Relaxed structures from a DFT study of these cases:
- solid Nb(dmamp)2(NtBu)Cl; molecular crystal, 4 formula units per primitive cell, hypothetical packing copied from the Ta analogue
- gaseous Nb(dmamp)2(NtBu)Cl; 4 formula units per primitive cell, hypothetical packing copied from the Ta analogue

They can include metastable forms, forms that only their symmetry keeps from distorting, and reference structures, such as a clean host or a free molecule. Many lattices were held, and may come from another functional.

The crystal (NbC16H37N3O2Cl), relaxed in rev-vdW-DF2 with the lattice free:
{"group": "P2_1/c", "cell": {"a": 9.827, "b": 13.093, "c": 18.825, "beta": 118.28}, "sites": [["C", "4e", 0.0322, 0.0797, 0.1264], ["C", "4e", 0.0792, 0.7487, 0.8728], ["C", "4e", 0.0888, 0.6, 0.8003], ["C", "4e", 0.1156, 0.6359, 0.3886], ["C", "4e", 0.2165, 0.2212, 0.3823], ["C", "4e", 0.2278, 0.1719, 0.9187], ["C", "4e", 0.2361, 0.5724, 0.0653], ["C", "4e", 0.2424, 0.6121, 0.4747], ["C", "4e", 0.2535, 0.0858, 0.6433], ["C", "4e", 0.2575, 0.1402, 0.4485], ["C", "4e", 0.2614, 0.531, 0.1469], ["C", "4e", 0.327, 0.6793, 0.8932], ["C", "4e", 0.3278, 0.2122, 0.3465], ["C", "4e", 0.4183, 0.5725, 0.2129], ["C", "4e", 0.429, 0.5011, 0.3351], ["C", "4e", 0.4464, 0.1597, 0.1613], ["Cl", "4e", 0.2561, 0.6887, 0.6933], ["H", "4e", 0.0112, 0.5028, 0.6155], ["H", "4e", 0.0304, 0.1136, 0.7465], ["H", "4e", 0.0441, 0.2401, 0.6705], ["H", "4e", 0.0751, 0.1091, 0.0856], ["H", "4e", 0.087, 0.5508, 0.8476], ["H", "4e", 0.1019, 0.7074, 0.9288], ["H", "4e", 0.1223, 0.0914, 0.1892], ["H", "4e", 0.1289, 0.5412, 0.0158], ["H", "4e", 0.1398, 0.1101, 0.595], ["H", "4e", 0.1514, 0.1669, 0.9465], ["H", "4e", 0.1514, 0.5615, 0.7727], ["H", "4e", 0.1716, 0.1413, 0.4704], ["H", "4e", 0.1934, 0.1118, 0.8725], ["H", "4e", 0.2073, 0.6369, 0.5196], ["H", "4e", 0.2283, 0.6563, 0.0654], ["H", "4e", 0.257, 0.0635, 0.4246], ["H", "4e", 0.2628, 0.5291, 0.4813], ["H", "4e", 0.2705, 0.1196, 0.7004], ["H", "4e", 0.2988, 0.2319, 0.7976], ["H", "4e", 0.3204, 0.1351, 0.3214], ["H", "4e", 0.3222, 0.0433, 0.8037], ["H", "4e", 0.3334, 0.5509, 0.0545], ["H", "4e", 0.3352, 0.6305, 0.9432], ["H", "4e", 0.3378, 0.1203, 0.1493], ["H", "4e", 0.3431, 0.1164, 0.6298], ["H", "4e", 0.3477, 0.1561, 0.9652], ["H", "4e", 0.3527, 0.6497, 0.4891], ["H", "4e", 0.373, 0.1547, 0.4996], ["H", "4e", 0.3832, 0.6406, 0.8621], ["H", "4e", 0.3869, 0.7483, 0.4182], ["H", "4e", 0.4414, 0.6454, 0.1917], ["H", "4e", 0.4417, 0.1763, 0.103], ["H", "4e", 0.4417, 0.5215, 0.3946], ["H", "4e", 0.4483, 0.2259, 0.393], ["H", "4e", 0.4556, 0.2316, 0.1933], ["H", "4e", 0.4712, 0.546, 0.6573], ["H", "4e", 0.4864, 0.0188, 0.2768], ["N", "4e", 0.0596, 0.2038, 0.3209], ["N", "4e", 0.1641, 0.6992, 0.8343], ["N", "4e", 0.4182, 0.5953, 0.2897], ["Nb", "4e", 0.1405, 0.6734, 0.2354], ["O", "4e", 0.1399, 0.5691, 0.1606], ["O", "4e", 0.1653, 0.602, 0.3324]]}

A free molecule (16 C, 1 Cl, 37 H, 3 N, 1 Nb and 2 O atoms), relaxed in rev-vdW-DF2:
60
pbc="F F F"
H 1.77 3.46 -1.75
H 3.538 3.365 -1.543
H 2.47 3.25 -0.119
H 2.611 -0.008 -2.975
H 3.589 1.467 -3.261
H 1.806 1.518 -3.416
H 3.585 1.046 0.51
H 4.638 1.105 -0.936
H 3.582 -0.315 -0.64
H 0.839 1.797 3.31
H 0.554 3.406 2.582
H 1.402 2.134 1.646
H -2.792 1.562 2.519
H -1.92 2.93 3.257
H -1.53 1.256 3.74
H 0.971 -3.245 -2.259
H 1.084 -4.831 -1.435
H 2.448 -3.678 -1.347
H 2.504 -3.578 1.081
H 1.241 -4.839 1.161
H 1.051 -3.316 2.069
H -3.657 2.211 -0.253
H -3.048 0.754 0.603
H -3.313 0.697 -1.164
H -1.882 1.83 -2.649
H -0.484 2.757 -2.044
H -2.153 3.396 -1.8
H -2.989 -2.166 -1.066
H -3.509 -1.458 0.494
H -3.395 -3.234 0.326
H -2.139 -1.459 2.338
H -1.827 -3.232 2.302
H -0.473 -2.042 2.293
H -1.839 3.415 0.751
H -0.187 3.106 0.142
H -1.091 -3.343 -1.206
H -1.08 -4.276 0.318
Cl -1.087 -0.748 -2.495
N 1.265 0.921 -0.866
O -0.585 0.448 1.422
O 1.057 -1.739 -0.132
C 2.575 2.972 -1.179
C 2.642 1.084 -2.846
C 3.656 0.779 -0.556
C 0.599 2.324 2.374
C -1.813 1.897 2.891
C 1.352 -3.764 -1.367
C 1.419 -3.752 1.132
C 2.518 1.444 -1.353
C -0.729 1.812 1.809
C 0.755 -3.129 -0.103
C -2.988 1.33 -0.327
C -1.527 2.483 -1.842
C -2.935 -2.271 0.026
C -1.487 -2.243 1.933
C -1.095 2.623 0.529
C -0.785 -3.312 -0.15
N -1.593 1.748 -0.562
N -1.53 -2.193 0.46
Nb -0.059 -0.158 -0.372
